Relaxed surfaces of Zr9Be8Si8PbBi (P2/m)

Miller indices refer to the conventional cell with roughly a = 6.4 Å, b = 3.7 Å, c = 36.1 Å, beta = 90.0°. A slab's termination, or an adsorbate's site, needn't be the most stable one. Unless it was free, the lattice is the bulk crystal's, which may come from another functional.

A (001) slab (16 Be, 2 Bi, 2 Pb, 16 Si and 18 Zr atoms), relaxed in r2SCAN:
54
Lattice="3.7223 0 0 0 6.4395 0 0 0 48.6371" pbc="T T F"
Pb 0 4.218 7.284
Bi 1.861 1.116 7.503
Zr 1.861 3.221 9.89
Zr 0 6.419 9.879
Be 1.861 1.067 11.633
Si 0 2.136 11.597
Be 0 4.285 11.633
Si 1.861 5.361 11.605
Zr 1.861 3.213 13.445
Zr 0 6.435 13.443
Be 0 2.141 15.25
Si 1.861 1.067 15.253
Si 0 4.288 15.252
Be 1.861 5.36 15.251
Zr 1.861 3.216 17.067
Zr 0 6.435 17.065
Be 1.861 1.071 18.886
Si 0 2.143 18.879
Be 0 4.29 18.885
Si 1.861 5.363 18.879
Zr 1.861 3.217 20.694
Zr 0 6.437 20.694
Si 1.861 1.072 22.507
Be 0 2.145 22.503
Si 0 4.292 22.507
Be 1.861 5.364 22.503
Zr 0 0 24.319
Zr 1.861 3.22 24.319
Be 1.861 1.075 26.134
Si 0 2.148 26.13
Be 0 4.295 26.134
Si 1.861 5.367 26.13
Zr 0 0.002 27.943
Zr 1.861 3.222 27.943
Si 1.861 1.077 29.758
Be 0 2.149 29.752
Si 0 4.296 29.758
Be 1.861 5.369 29.751
Zr 0 0.005 31.572
Zr 1.861 3.224 31.57
Be 1.861 1.08 33.386
Si 0 2.151 33.385
Be 0 4.299 33.388
Si 1.861 5.372 33.384
Zr 0 0.005 35.194
Zr 1.861 3.226 35.192
Si 1.861 1.078 37.032
Be 0 2.155 37.004
Si 0 4.303 37.04
Be 1.861 5.373 37.004
Zr 1.861 3.219 38.747
Zr 0 0.021 38.758
Bi 1.861 5.323 41.134
Pb 0 2.222 41.353

A (011) slab (48 Be, 6 Bi, 6 Pb, 48 Si and 54 Zr atoms), relaxed in r2SCAN with the first 70 atoms held:
162
Lattice="6.4395 0 0 0.0398 36.4181 0 0 0 27.6842" pbc="T T F"
Si 1.073 5.22 11.626
Be 5.365 5.218 11.626
Si 2.183 23.41 11.624
Be 4.332 23.41 11.624
Zr 3.22 7.022 11.811
Zr 0.039 25.218 11.81
Be 1.074 8.828 11.997
Si 5.366 8.827 11.997
Be 2.186 27.023 11.996
Si 4.333 27.022 11.995
Zr 3.218 10.627 12.182
Zr 0.04 28.825 12.181
Si 1.071 12.445 12.369
Be 5.366 12.43 12.367
Si 2.186 30.628 12.366
Be 4.333 30.628 12.366
Zr 3.228 14.128 12.542
Zr 0.039 32.431 12.551
Be 2.185 34.235 12.737
Si 4.333 34.233 12.736
Bi 5.307 16.435 12.779
Zr 0.04 36.038 12.922
Si 2.147 1.424 13.107
Be 4.294 1.422 13.107
Bi 1.172 19.222 13.065
Zr 6.44 3.227 13.292
Zr 3.251 21.529 13.302
Be 2.146 5.029 13.478
Si 4.293 5.029 13.478
Be 1.114 23.227 13.477
Si 5.408 23.212 13.475
Zr 6.439 6.832 13.663
Zr 3.261 25.031 13.662
Si 2.146 8.636 13.848
Be 4.294 8.634 13.848
Si 1.113 26.83 13.847
Be 5.405 26.829 13.847
Zr 6.44 10.439 14.034
Zr 3.259 28.635 14.032
Be 2.148 12.247 14.219
Si 4.296 12.247 14.219
Be 1.114 30.439 14.217
Si 5.406 30.437 14.217
Zr 6.438 13.97 14.396
Zr 3.26 32.24 14.403
Pb 2.224 16.35 14.641
Si 1.113 34.043 14.588
Be 5.405 34.044 14.588
Zr 3.259 35.847 14.773
Pb 4.255 18.927 14.906
Be 1.074 1.232 14.958
Si 5.366 1.234 14.959
Zr 3.22 3.036 15.144
Zr 0.042 21.307 15.15
Si 1.073 4.84 15.329
Be 5.365 4.838 15.329
Si 2.183 23.03 15.327
Be 4.332 23.029 15.327
Zr 3.22 6.642 15.514
Zr 0.039 24.837 15.513
Be 1.074 8.447 15.7
Si 5.366 8.446 15.7
Be 2.186 26.643 15.698
Si 4.333 26.641 15.698
Zr 3.218 10.246 15.885
Zr 0.04 28.444 15.883
Be 5.366 12.049 16.07
Si 1.071 12.065 16.071
Si 2.186 30.248 16.069
Be 4.333 30.248 16.069
Si 2.12 23.894 7.815
Zr 0.052 22.153 7.929
Be 4.356 23.884 7.877
Zr 0.04 25.645 8.236
Be 2.176 27.442 8.232
Si 4.403 27.444 8.178
Pb 4.83 19.515 8.317
Si 2.109 31.025 8.549
Zr 0.041 29.205 8.614
Be 4.335 31.017 8.609
Si 4.412 34.628 8.921
Zr 0.039 32.803 8.982
Be 2.187 34.622 8.984
Bi 1.341 19.708 9.216
Si 2.07 1.821 9.293
Be 4.294 1.813 9.358
Zr 0.041 36.407 9.354
Zr 3.236 22.017 9.504
Zr 0.004 3.6 9.732
Be 2.147 5.428 9.747
Si 4.375 5.437 9.684
Be 1.126 23.672 9.763
Si 5.392 23.689 9.769
Zr 3.258 25.467 9.927
Zr 6.442 7.206 10.114
Si 2.071 9.03 10.059
Be 4.293 9.025 10.114
Si 1.116 27.237 10.125
Be 5.381 27.234 10.131
Zr 3.259 29.029 10.287
Si 4.352 12.639 10.44
Zr 6.441 10.814 10.49
Be 2.122 12.695 10.497
Be 1.138 30.83 10.502
Si 5.403 30.828 10.492
Zr 3.259 32.628 10.655
Zr 6.417 14.33 10.907
Si 1.117 34.429 10.862
Be 5.383 34.429 10.872
Zr 3.26 36.235 11.023
Be 1.098 1.616 11.243
Si 5.364 1.617 11.232
Pb 2.021 16.736 11.168
Pb 4.211 19.244 11.322
Zr 3.222 3.425 11.397
Zr 6.457 21.683 11.379
Zr 3.214 13.731 16.243
Zr 0.037 32.042 16.3
Bi 5.194 16.114 16.525
Si 4.335 33.849 16.463
Be 2.162 33.851 16.452
Bi 1.417 18.844 16.603
Zr 0.038 35.651 16.672
Si 2.143 1.039 16.834
Be 4.316 1.039 16.823
Zr 3.287 21.216 16.884
Zr 6.439 2.839 17.042
Be 2.121 4.643 17.195
Si 4.295 4.643 17.205
Be 1.151 22.801 17.205
Zr 3.259 24.663 17.21
Si 5.372 22.856 17.252
Zr 6.437 6.443 17.41
Si 2.143 8.237 17.575
Be 4.317 8.246 17.567
Si 1.186 26.444 17.641
Be 5.407 26.442 17.582
Zr 3.26 28.259 17.582
Zr 6.445 10.02 17.778
Be 2.145 11.834 17.925
Si 4.319 11.798 17.909
Be 1.114 30.029 17.95
Si 5.326 30.031 18.011
Zr 3.255 31.864 17.963
Zr 0.032 13.518 18.141
Pb 2.085 16.024 18.334
Be 5.406 33.652 18.337
Zr 3.259 35.479 18.342
Si 1.191 33.649 18.403
Be 1.072 0.843 18.71
Zr 3.219 2.668 18.714
Si 5.286 0.842 18.775
Be 5.365 4.446 19.085
Si 1.152 4.453 19.149
Zr 3.227 6.274 19.082
Zr 3.215 9.875 19.45
Be 1.077 8.029 19.462
Si 5.291 8.054 19.522
Bi 5.109 15.884 19.604
Zr 3.262 13.372 19.722
Be 5.344 11.634 19.802
Si 1.146 11.674 19.871

A (21-1) slab (80 Be, 10 Bi, 10 Pb, 80 Si and 90 Zr atoms), relaxed in r2SCAN with the first 108 atoms held:
270
Lattice="9.8432 0 0 -2.7892 36.3111 0 0 0 28.4657" pbc="T T F"
Be 6.323 2.111 11.881
Zr 4.213 7.565 11.916
Pb -0.032 19.748 11.872
Zr 7.754 25.71 11.933
Be 2.103 13.015 11.952
Si 5.643 31.161 11.968
Si 3.533 34.805 12.127
Zr 4.213 3.948 12.163
Si 2.103 9.402 12.198
Zr 7.747 22.198 12.165
Be 5.643 27.546 12.213
Zr 4.213 0.331 12.408
Be 2.102 5.782 12.443
Si -0.004 13.05 12.359
Be 3.534 31.19 12.374
Si 5.641 23.922 12.458
Be -0.006 9.427 12.604
Si 3.533 27.571 12.619
Si 2.103 2.168 12.69
Zr 7.732 14.774 12.652
Zr 1.423 33.024 12.654
Si -0.007 5.811 12.849
Zr 7.726 11.262 12.884
Pb 5.668 17.225 12.945
Be 3.534 23.957 12.865
Zr 1.424 29.408 12.901
Be -0.687 34.861 12.936
Be -0.006 2.194 13.096
Zr 7.727 7.647 13.131
Zr 1.423 25.79 13.147
Be 5.618 13.106 13.167
Bi 3.572 19.943 13.183
Si -0.686 31.243 13.182
Si 7.047 34.887 13.341
Zr 7.727 4.031 13.377
Si 5.617 9.483 13.413
Zr 1.425 22.249 13.389
Be -0.687 27.625 13.428
Zr 7.727 0.413 13.623
Si 3.506 13.141 13.569
Be 7.048 31.271 13.588
Be 5.617 5.866 13.658
Si -0.685 23.997 13.677
Be 3.508 9.513 13.818
Si 7.047 27.654 13.834
Si 5.617 2.251 13.905
Zr 1.396 14.888 13.857
Zr 4.938 33.107 13.87
Si 3.507 5.895 14.064
Zr 1.398 11.348 14.1
Bi -0.751 17.195 14.064
Be 7.047 24.032 14.079
Zr 4.937 29.491 14.115
Be 2.827 34.944 14.151
Be 3.508 2.277 14.311
Zr 1.397 7.73 14.346
Pb 6.996 19.913 14.301
Be -0.713 13.181 14.381
Zr 4.938 25.876 14.363
Si 2.828 31.327 14.397
Zr 1.398 4.114 14.592
Si -0.712 9.567 14.627
Zr 4.932 22.364 14.594
Be 2.827 27.711 14.643
Si 0.718 34.97 14.556
Zr 1.398 0.496 14.838
Si 7.023 13.216 14.789
Be 0.719 31.355 14.803
Be 9.13 5.948 14.873
Si 2.826 24.087 14.887
Be 7.022 9.592 15.033
Si 0.718 27.736 15.049
Si 9.131 2.333 15.12
Zr 4.917 14.94 15.082
Zr -1.392 33.189 15.084
Si 7.021 5.976 15.279
Zr 4.911 11.427 15.313
Be 0.718 24.122 15.295
Zr -1.392 29.573 15.33
Pb 2.853 17.39 15.374
Be 6.341 35.026 15.365
Be 7.022 2.359 15.525
Zr 4.912 7.812 15.561
Be 2.802 13.271 15.597
Bi 0.757 20.109 15.612
Zr -1.392 25.956 15.576
Si 6.342 31.408 15.612
Zr 4.911 4.196 15.806
Si 2.802 9.649 15.842
Zr -1.39 22.415 15.819
Si 4.232 35.052 15.771
Be 6.341 27.79 15.857
Si 0.691 13.306 15.999
Be 4.233 31.437 16.018
Zr 4.912 0.579 16.053
Be 2.801 6.032 16.088
Si 6.343 24.162 16.107
Be 0.693 9.678 16.248
Si 2.802 2.416 16.334
Zr 8.424 15.054 16.287
Si 4.232 27.82 16.263
Zr 2.122 33.272 16.299
Si 0.692 6.06 16.493
Zr 8.426 11.513 16.529
Bi 6.277 17.36 16.493
Be 4.231 24.197 16.509
Zr 2.122 29.656 16.545
Be 0.012 35.109 16.58
Si 5.614 12.575 7.501
Be 5.773 9.083 7.775
Si 5.558 5.467 7.984
Zr 3.693 14.334 7.965
Zr 3.584 10.886 8.154
Be 5.757 1.868 8.265
Be 1.472 12.714 8.254
Zr 3.601 7.301 8.399
Si 1.477 9.09 8.402
Si 2.761 34.548 8.472
Zr 3.586 3.715 8.639
Si -0.711 12.724 8.634
Pb 2.074 16.933 8.589
Be 1.428 5.542 8.719
Be 9.091 9.145 8.803
Be 2.961 30.943 8.757
Zr 3.588 0.077 8.884
Si 1.474 1.904 8.893
Zr 6.987 14.39 9.043
Bi 5.214 16.764 9.047
Si 2.767 27.325 8.963
Si 9.1 5.547 9.107
Zr 0.794 32.786 9.132
Be -1.368 34.602 9.217
Be 9.094 1.938 9.291
Zr 7.02 10.992 9.32
Be 2.859 23.638 9.255
Zr 0.794 29.149 9.383
Si -1.323 30.981 9.394
Zr 6.994 7.348 9.545
Be 4.944 12.739 9.56
Zr 0.807 25.558 9.638
Si 6.307 34.626 9.602
Be -1.376 27.347 9.714
Zr 6.989 3.816 9.784
Si 4.939 9.205 9.778
Pb 2.628 19.744 9.804
Be 6.295 31.014 9.824
Si 2.81 12.803 9.939
Zr 0.7 22.117 9.891
Si -1.36 23.828 9.928
Zr 6.987 0.129 10.027
Be 4.933 5.606 10.048
Zr 0.699 14.544 10.146
Si 6.305 27.396 10.122
Be 2.788 9.236 10.159
Si 4.924 1.998 10.257
Zr 4.199 32.892 10.28
Si 2.801 5.638 10.395
Zr 0.7 11.047 10.396
Be 6.282 23.751 10.361
Zr 4.203 29.214 10.537
Be 2.134 34.692 10.53
Be 2.782 2.025 10.645
Pb 8.523 16.997 10.563
Zr 0.701 7.464 10.652
Be 8.46 12.895 10.714
Zr 4.192 25.667 10.773
Si 2.133 31.074 10.751
Zr 0.699 3.859 10.89
Si 8.442 9.284 10.931
Bi 6.56 19.781 10.904
Si 0.006 34.718 10.885
Be 2.134 27.467 11.024
Zr 0.696 0.24 11.134
Zr 4.21 22.08 11.086
Be -0.008 31.102 11.14
Be 8.449 5.687 11.195
Si 6.339 12.935 11.17
Si 2.138 23.869 11.267
Si 8.433 2.076 11.412
Be 6.339 9.322 11.411
Zr 4.235 14.71 11.366
Si 0.003 27.492 11.384
Zr -2.095 32.937 11.388
Be -0.004 23.886 11.647
Zr -2.098 29.32 11.636
Si 6.335 5.724 11.656
Zr 4.222 11.159 11.695
Bi 2.136 16.988 11.749
Be 5.654 34.775 11.687
Pb 4.169 20.048 16.519
Be 0.681 2.444 16.773
Zr 8.434 7.9 16.825
Be 6.34 13.323 16.804
Zr 2.108 26.067 16.77
Si 0.001 31.497 16.806
Si -2.098 35.144 17.048
Zr 8.431 4.282 17.076
Si 6.336 9.725 17.077
Zr 2.135 22.537 17.081
Be -0.001 27.904 17.052
Si 4.202 13.319 17.209
Zr 8.428 0.668 17.326
Be 6.343 6.116 17.322
Si -0.008 24.283 17.29
Be -2.114 31.533 17.266
Be 4.206 9.753 17.44
Zr 2.157 15.097 17.397
Si -2.104 27.936 17.532
Si 6.329 2.502 17.576
Pb 0.291 17.504 17.591
Zr 5.637 33.362 17.571
Si 4.202 6.146 17.712
Zr 2.131 11.545 17.678
Be 7.72 24.367 17.752
Zr 5.634 29.755 17.814
Be 3.553 35.195 17.816
Be 4.201 2.528 17.931
Zr 2.135 8.009 17.928
Zr 5.632 26.18 18.042
Be 0.018 13.501 18.082
Si 3.534 31.583 18.066
Zr 2.136 4.329 18.18
Bi 7.618 20.42 18.178
Si 1.412 35.222 18.204
Si 0.03 9.823 18.333
Zr 5.66 22.697 18.314
Be 3.547 27.98 18.306
Zr 2.139 0.78 18.435
Be 1.402 31.612 18.415
Si 7.665 13.479 18.535
Zr 5.551 15.219 18.475
Si 3.536 24.452 18.526
Be 0.037 6.208 18.633
Be 7.711 9.858 18.746
Si 1.398 28.017 18.684
Zr -0.653 33.406 18.678
Zr 5.573 11.654 18.815
Si 0.027 2.591 18.858
Be 1.395 24.455 18.891
Zr -0.659 29.875 18.919
Si 7.66 6.242 19.065
Zr 5.546 8.068 19.081
Pb 0.893 20.216 19.07
Be 7.702 2.618 19.242
Be 3.4 13.551 19.241
Zr -0.669 26.235 19.153
Be 7.083 35.284 19.169
Zr 5.542 4.433 19.33
Zr -0.71 22.843 19.43
Si 7.076 31.675 19.353
Si 3.58 9.911 19.5
Zr 5.536 0.833 19.577
Bi 4.048 20.344 19.555
Si 4.86 35.319 19.567
Be 3.382 6.276 19.706
Be 7.086 28.068 19.662
Be 4.908 31.678 19.738
Si 7.044 24.541 19.834
Zr 2.749 33.509 19.823
Si 3.573 2.674 19.989
Bi 3.16 15.949 20.046
Si 4.858 28.118 20.062
Zr 2.739 29.919 20.064
Be 4.856 24.534 20.224
Be 0.582 35.353 20.196
Zr 2.735 26.329 20.321
Zr 2.662 22.827 20.419
Si 0.78 31.754 20.478
Be 0.581 28.163 20.686
Si 0.745 24.607 20.96

A (210) slab (80 Be, 10 Bi, 10 Pb, 80 Si and 90 Zr atoms), relaxed in r2SCAN with the first 107 atoms held:
270
Lattice="9.8432 0 0 0.026 36.2273 0 0 0 26.8267" pbc="T T F"
Be 8.439 1.811 11.164
Si 8.439 5.436 11.16
Be 8.439 9.061 11.158
Si 8.441 12.692 11.157
Be 8.464 23.532 11.174
Si 8.465 27.163 11.172
Be 8.465 30.788 11.17
Si 8.465 34.412 11.166
Zr 6.329 -0.001 11.571
Zr 6.329 3.625 11.567
Zr 6.329 7.249 11.565
Zr 6.328 10.873 11.56
Zr 6.335 14.393 11.565
Zr 6.35 21.833 11.576
Zr 6.356 25.353 11.581
Zr 6.355 28.976 11.576
Zr 6.355 32.6 11.574
Si 4.219 1.813 11.975
Be 4.219 5.437 11.971
Si 4.219 9.063 11.969
Be 4.22 12.694 11.967
Pb 4.27 16.818 12.021
Si 4.243 23.533 11.984
Be 4.245 27.165 11.983
Si 4.245 30.789 11.981
Be 4.245 34.414 11.977
Be 2.111 1.812 12.382
Si 2.11 5.438 12.378
Be 2.111 9.065 12.376
Si 2.108 12.702 12.37
Bi 2.174 19.514 12.441
Be 2.136 23.541 12.393
Si 2.136 27.163 12.39
Be 2.137 30.79 12.388
Si 2.136 34.413 12.384
Zr 0 0 12.788
Zr 9.844 3.626 12.786
Zr 9.843 7.251 12.782
Zr 9.843 10.877 12.779
Zr 9.842 14.426 12.775
Zr 0.027 21.801 12.802
Zr 0.026 25.351 12.797
Zr 0.026 28.977 12.794
Zr 0.026 32.601 12.791
Bi 7.695 16.713 13.135
Si 7.733 1.814 13.192
Be 7.733 5.437 13.189
Si 7.733 9.065 13.186
Be 7.733 12.687 13.183
Si 7.761 23.526 13.206
Be 7.759 27.162 13.201
Si 7.759 30.789 13.198
Be 7.759 34.415 13.195
Be 5.624 1.813 13.599
Si 5.624 5.438 13.595
Be 5.624 9.063 13.593
Si 5.626 12.694 13.592
Pb 5.599 19.409 13.555
Be 5.649 23.534 13.61
Si 5.65 27.165 13.607
Be 5.65 30.79 13.605
Si 5.65 34.414 13.601
Zr 3.514 0.001 14.006
Zr 3.514 3.627 14.003
Zr 3.514 7.251 14
Zr 3.513 10.875 13.996
Zr 3.519 14.395 14
Zr 3.535 21.835 14.011
Zr 3.541 25.355 14.016
Zr 3.54 28.978 14.012
Zr 3.54 32.602 14.009
Si 1.404 1.815 14.41
Be 1.404 5.439 14.406
Si 1.404 9.065 14.404
Be 1.405 12.696 14.402
Si 1.428 23.535 14.42
Be 1.43 27.167 14.419
Si 1.43 30.791 14.416
Be 1.43 34.416 14.412
Pb 1.455 16.82 14.456
Be 9.138 1.814 14.817
Si 9.138 5.44 14.813
Be 9.138 9.067 14.811
Si 9.136 12.704 14.805
Be 9.164 23.543 14.828
Si 9.164 27.165 14.825
Be 9.165 30.792 14.823
Si 9.164 34.415 14.819
Bi 9.202 19.516 14.876
Zr 7.028 0.002 15.223
Zr 7.028 3.628 15.221
Zr 7.028 7.253 15.217
Zr 7.028 10.879 15.215
Zr 7.027 14.428 15.21
Zr 7.055 21.803 15.237
Zr 7.054 25.353 15.232
Zr 7.054 28.979 15.229
Zr 7.054 32.603 15.226
Si 4.918 1.816 15.628
Be 4.917 5.439 15.624
Si 4.918 9.067 15.621
Be 4.918 12.689 15.618
Bi 4.88 16.715 15.57
Si 4.945 23.528 15.641
Be 4.943 27.164 15.636
Si 4.944 30.791 15.634
Be 4.943 34.417 15.63
Bi 7.924 19.841 7.333
Be 7.865 1.808 7.538
Si 7.668 5.422 7.492
Be 7.87 9.051 7.526
Si 7.682 12.525 7.458
Si 7.689 27.176 7.5
Be 7.88 30.791 7.538
Si 7.691 34.411 7.5
Be 7.891 23.561 7.558
Zr 5.698 3.628 8.033
Zr 5.706 7.224 8.032
Zr 5.677 10.82 8.028
Zr 5.721 25.376 8.048
Zr 5.726 28.971 8.041
Zr 5.729 32.607 8.04
Zr 5.727 36.215 8.038
Zr 5.782 14.291 8.077
Zr 5.801 21.842 8.103
Si 3.588 1.805 8.169
Be 3.538 5.455 8.239
Si 3.577 9.012 8.16
Be 3.579 12.629 8.231
Si 3.622 23.553 8.194
Be 3.566 27.164 8.249
Si 3.613 30.787 8.177
Be 3.563 34.405 8.251
Be 1.366 1.812 8.568
Si 1.371 5.429 8.627
Be 1.353 9.065 8.56
Si 1.398 12.552 8.619
Be 1.381 23.508 8.605
Si 1.395 27.177 8.638
Be 1.39 30.786 8.575
Si 1.396 34.412 8.634
Bi 4.067 16.598 8.772
Pb 7.491 16.87 8.812
Zr 9.135 14.203 9.039
Zr 9.102 3.653 9.179
Zr 9.104 7.2 9.174
Zr 9.109 10.844 9.199
Zr 9.118 21.866 9.225
Zr 9.132 25.414 9.19
Zr 9.128 28.944 9.19
Zr 9.127 32.635 9.184
Zr 9.127 36.188 9.181
Pb 1.202 19.394 9.266
Si 7.039 1.81 9.535
Si 7.038 9.033 9.531
Be 7.042 12.604 9.543
Si 7.065 30.789 9.541
Be 7.041 5.426 9.557
Si 7.075 23.611 9.571
Be 7.064 27.174 9.568
Be 7.065 34.413 9.565
Bi 4.791 19.661 9.777
Be 4.896 1.81 9.925
Si 4.912 5.43 9.917
Be 4.894 9.035 9.921
Si 4.911 12.618 9.936
Be 4.937 23.576 9.942
Si 4.935 27.172 9.929
Be 4.923 30.791 9.931
Si 4.937 34.411 9.921
Zr 2.812 3.624 10.292
Zr 2.808 7.241 10.296
Zr 2.82 10.83 10.308
Zr 2.776 14.314 10.274
Zr 2.836 21.889 10.309
Zr 2.84 25.38 10.305
Zr 2.837 28.98 10.301
Zr 2.838 32.602 10.3
Zr 2.837 36.224 10.294
Bi 0.629 16.505 10.389
Si 0.706 1.81 10.693
Be 0.717 5.429 10.718
Si 0.706 9.036 10.698
Be 0.722 12.635 10.711
Pb 7.933 19.293 10.725
Si 0.741 23.58 10.725
Be 0.744 27.17 10.732
Si 0.731 30.792 10.7
Be 0.742 34.414 10.725
Be 2.798 1.815 16.069
Si 2.809 5.434 16.093
Be 2.798 9.05 16.063
Si 2.805 12.61 16.06
Be 2.813 23.581 16.072
Si 2.833 27.195 16.095
Be 2.823 30.802 16.076
Si 2.834 34.419 16.101
Pb 2.756 19.501 16.169
Zr 0.702 0.006 16.499
Zr 0.703 3.626 16.492
Zr 0.703 7.245 16.491
Zr 0.702 10.827 16.464
Zr 0.74 21.925 16.541
Zr 0.723 25.405 16.493
Zr 0.729 28.99 16.499
Zr 0.728 32.606 16.502
Zr 0.737 14.301 16.571
Si 8.446 1.817 16.873
Be 8.462 5.436 16.863
Si 8.446 9.044 16.861
Be 8.45 12.646 16.858
Si 8.465 23.607 16.857
Be 8.489 27.196 16.872
Si 8.471 30.798 16.878
Be 8.486 34.419 16.869
Be 6.318 1.816 17.229
Be 6.317 9.041 17.224
Si 6.307 12.634 17.23
Be 6.342 30.805 17.236
Si 6.319 5.438 17.252
Pb 8.821 16.619 17.297
Be 6.341 23.622 17.256
Si 6.341 27.197 17.261
Si 6.345 34.419 17.259
Zr 4.198 14.351 17.539
Zr 4.255 0.04 17.613
Zr 4.256 3.591 17.61
Zr 4.252 7.277 17.6
Zr 4.266 10.799 17.6
Zr 4.267 25.381 17.59
Zr 4.277 29.028 17.618
Zr 4.281 32.575 17.613
Zr 4.249 22.003 17.719
Bi 2.192 16.686 17.859
Bi 6.014 19.665 17.88
Pb 9.294 19.521 18.007
Si 2.145 1.817 18.16
Be 2.151 5.439 18.219
Si 2.145 9.052 18.161
Be 2.183 12.611 18.185
Si 2.139 23.652 18.161
Be 2.183 27.17 18.231
Si 2.171 30.8 18.167
Be 2.174 34.42 18.226
Be 9.82 1.825 18.545
Si 9.772 5.436 18.619
Be 9.816 9.063 18.551
Si 9.79 12.55 18.596
Be 9.803 23.63 18.56
Si 9.801 27.215 18.635
Be 9.845 30.776 18.556
Si 9.796 34.424 18.625
Zr 7.633 10.826 18.749
Pb 5.889 16.673 18.66
Zr 7.656 0.015 18.757
Zr 7.654 3.621 18.753
Zr 7.659 7.256 18.752
Zr 7.698 14.221 18.805
Zr 7.632 22.02 18.803
Zr 7.699 25.413 18.76
Zr 7.674 29.003 18.762
Zr 7.684 32.6 18.759
Be 5.538 12.666 19.247
Si 5.691 1.817 19.294
Be 5.496 5.436 19.254
Si 5.68 9.029 19.295
Si 5.66 23.714 19.322
Be 5.507 27.174 19.269
Si 5.714 30.805 19.302
Be 5.517 34.422 19.256
